Relaxed structures: Fm-3m ScAs(100) on P42/mnm GeO2(100)

5 cells of ScAs(100) on 6 of GeO2(100), with [031] along [001]; the film is strained by +1.7% and −0.3% in the plane and −0.1% along its normal. The learned potential PET-MAD placed the film on the substrate, for up to three pairs of terminations. DFT then relaxed up to 6 Å on each side of the interface, with the rest of the substrate held and the rest of the film rigid, and the same atoms of each slab alone.

The interface (25 As, 48 Ge, 96 O and 25 Sc atoms), relaxed in r2SCAN+rVV10:
194
Lattice="8.6258 0 0 0 8.7991 0 0 0 44.8" pbc="T T F"
O 2.874 1.603 7.02
O 5.75 1.603 7.02
O 8.625 1.603 7.02
O 2.874 6.002 7.02
O 5.75 6.002 7.02
O 8.625 6.002 7.02
Ge 1.437 2.125 7.992
Ge 4.312 2.125 7.992
Ge 7.187 2.125 7.992
Ge 1.437 6.524 7.992
Ge 4.312 6.524 7.992
Ge 7.187 6.524 7.992
O 0 3.203 8.763
O 2.876 3.203 8.763
O 5.751 3.203 8.763
O 0 7.603 8.763
O 2.876 7.603 8.763
O 5.751 7.603 8.763
O 1.438 0.923 9.377
O 4.313 0.923 9.377
O 7.188 0.923 9.377
O 1.438 5.323 9.377
O 4.313 5.323 9.377
O 7.188 5.323 9.377
Ge 0 0.002 10.191
Ge 2.875 0.002 10.191
Ge 5.751 0.002 10.191
Ge 0 4.402 10.191
Ge 2.875 4.402 10.191
Ge 5.751 4.402 10.191
O 1.438 3.545 11.035
O 4.313 3.545 11.035
O 7.189 3.545 11.035
O 1.438 7.944 11.035
O 4.313 7.944 11.035
O 7.189 7.944 11.035
O 0 1.345 11.543
O 2.875 1.345 11.543
O 5.751 1.345 11.543
O 0 5.744 11.543
O 2.875 5.744 11.543
O 5.751 5.744 11.543
Ge 1.438 2.2 12.394
Ge 4.313 2.2 12.394
Ge 7.188 2.2 12.394
Ge 1.438 6.599 12.394
Ge 4.313 6.599 12.394
Ge 7.188 6.599 12.394
O 0 3.055 13.249
O 2.875 3.055 13.249
O 5.751 3.055 13.249
O 0 7.455 13.249
O 2.875 7.455 13.249
O 5.751 7.455 13.249
O 1.438 0.856 13.738
O 4.313 0.856 13.738
O 7.188 0.856 13.738
O 1.438 5.255 13.738
O 4.313 5.255 13.738
O 7.188 5.255 13.738
Ge 0 0 14.594
Ge 2.875 0 14.594
Ge 5.751 0 14.594
Ge 0 4.4 14.594
Ge 2.875 4.4 14.594
Ge 5.751 4.4 14.594
O 1.438 3.544 15.449
O 4.313 3.544 15.449
O 7.188 3.544 15.449
O 1.438 7.943 15.449
O 4.313 7.943 15.449
O 7.188 7.943 15.449
O 0 1.344 15.938
O 2.875 1.344 15.938
O 5.751 1.344 15.938
O 0 5.744 15.938
O 2.875 5.744 15.938
O 5.751 5.744 15.938
Ge 1.438 2.2 16.793
Ge 4.313 2.2 16.793
Ge 7.188 2.2 16.793
Ge 1.438 6.599 16.793
Ge 4.313 6.599 16.793
Ge 7.188 6.599 16.793
O 0 3.055 17.649
O 2.875 3.055 17.649
O 5.751 3.055 17.649
O 0 7.455 17.649
O 2.875 7.455 17.649
O 5.751 7.455 17.649
O 1.438 0.856 18.137
O 4.313 0.856 18.137
O 7.188 0.856 18.137
O 1.438 5.255 18.137
O 4.313 5.255 18.137
O 7.188 5.255 18.137
Ge 0 0 18.993
Ge 2.875 0 18.993
Ge 5.751 0 18.993
Ge 0 4.4 18.993
Ge 2.875 4.4 18.993
Ge 5.751 4.4 18.993
O 1.439 3.545 19.84
O 4.304 3.547 19.826
O 7.195 3.546 19.835
O 1.445 7.946 19.829
O 4.306 7.929 19.851
O 7.186 7.919 19.854
O 5.765 1.31 20.328
O 8.622 5.74 20.33
O 2.877 5.76 20.331
O 2.876 1.335 20.353
O 8.613 1.331 20.384
O 5.755 5.718 20.386
Ge 1.437 6.614 21.14
Ge 1.434 2.189 21.157
Ge 4.368 2.235 21.189
Ge 7.136 2.265 21.229
Ge 7.193 6.527 21.248
Ge 4.311 6.584 21.211
O 0.028 3.091 22.025
O 2.866 3.072 22.002
O 5.731 3.076 22.034
O 0.024 7.541 21.952
O 5.735 7.488 22.043
O 2.85 7.553 22.044
O 4.301 0.921 22.533
O 1.418 5.385 22.503
O 4.233 5.462 22.645
O 1.421 0.998 22.698
O 7.198 1.004 22.659
O 7.307 5.409 22.729
Ge 2.869 4.438 23.171
Ge 8.597 8.685 23.324
Ge 5.763 8.775 23.317
Ge 8.597 4.333 23.35
Ge 2.856 8.791 23.366
O 7.167 8.023 24.222
O 1.484 3.977 24.352
Ge 5.714 4.691 24.414
O 1.389 8.11 24.395
O 7.404 3.5 24.47
O 3.954 3.867 24.496
O 4.327 8.562 24.535
Sc 2.697 4.151 26.255
Sc 7.841 2.755 26.428
Sc 1.032 7.857 26.575
Sc 4.423 0.651 26.654
As 1.852 1.641 26.678
As 7.043 0.048 26.838
As 0.117 5.32 26.785
As 3.556 6.794 26.785
As 5.308 3.394 26.906
Sc 6.202 6.174 26.854
Sc 1.862 1.714 29.4
As 7.915 2.606 29.437
As 2.727 4.33 29.424
As 4.445 0.816 29.455
Sc 5.318 3.464 29.513
Sc 0.165 5.231 29.453
As 6.181 6.117 29.517
Sc 3.568 6.965 29.462
As 1.009 7.877 29.454
Sc 7.056 8.784 29.494
Sc 4.458 0.834 32.193
As 1.87 1.714 32.193
Sc 7.909 2.594 32.193
As 5.321 3.474 32.193
Sc 2.733 4.354 32.193
As 0.145 5.234 32.193
Sc 6.183 6.114 32.193
As 3.596 6.994 32.193
Sc 1.008 7.874 32.193
As 7.046 8.754 32.193
As 4.458 0.835 34.903
Sc 1.872 1.717 34.926
As 7.908 2.595 34.903
Sc 5.322 3.477 34.926
As 2.733 4.355 34.903
Sc 0.147 5.237 34.926
As 6.183 6.115 34.903
Sc 3.597 6.997 34.926
As 1.007 7.875 34.903
Sc 7.048 8.756 34.926
Sc 4.459 0.841 37.535
Sc 7.909 2.601 37.535
Sc 2.733 4.36 37.535
Sc 6.184 6.12 37.535
Sc 1.008 7.88 37.535
As 1.873 1.718 37.714
As 5.324 3.478 37.714
As 0.148 5.238 37.714
As 3.598 6.997 37.714
As 7.049 8.757 37.714

The strained slab of Fm-3m ScAs(100) alone (25 As and 25 Sc atoms), relaxed in r2SCAN+rVV10:
50
Lattice="8.6258 0 0 0 8.7991 0 0 0 25.6" pbc="T T F"
As 1.811 1.694 7.28
As 5.261 3.453 7.279
As 0.085 5.213 7.28
As 3.536 6.973 7.28
As 6.987 8.732 7.28
Sc 4.397 0.818 7.458
Sc 7.846 2.576 7.458
Sc 2.669 4.335 7.458
Sc 6.121 6.096 7.459
Sc 0.946 7.856 7.458
As 4.396 0.811 10.09
Sc 1.808 1.693 10.065
As 7.846 2.571 10.091
Sc 5.259 3.451 10.064
As 2.67 4.331 10.09
Sc 0.083 5.211 10.064
As 6.121 6.09 10.09
Sc 3.533 6.971 10.063
As 0.946 7.851 10.09
Sc 6.984 8.73 10.066
Sc 4.397 0.81 12.8
As 1.809 1.69 12.8
Sc 7.847 2.57 12.8
As 5.259 3.45 12.8
Sc 2.671 4.33 12.8
As 0.084 5.21 12.8
Sc 6.122 6.09 12.8
As 3.534 6.97 12.8
Sc 0.946 7.849 12.8
As 6.984 8.729 12.8
As 4.396 0.811 15.51
Sc 1.81 1.693 15.533
As 7.846 2.571 15.51
Sc 5.261 3.453 15.533
As 2.671 4.331 15.51
Sc 0.085 5.213 15.533
As 6.121 6.091 15.51
Sc 3.536 6.972 15.533
As 0.946 7.85 15.51
Sc 6.986 8.732 15.533
Sc 4.397 0.817 18.142
Sc 7.847 2.576 18.142
Sc 2.672 4.336 18.142
Sc 6.122 6.096 18.142
Sc 0.947 7.856 18.142
As 1.812 1.694 18.321
As 5.262 3.454 18.321
As 0.086 5.213 18.321
As 3.537 6.973 18.321
As 6.987 8.733 18.321
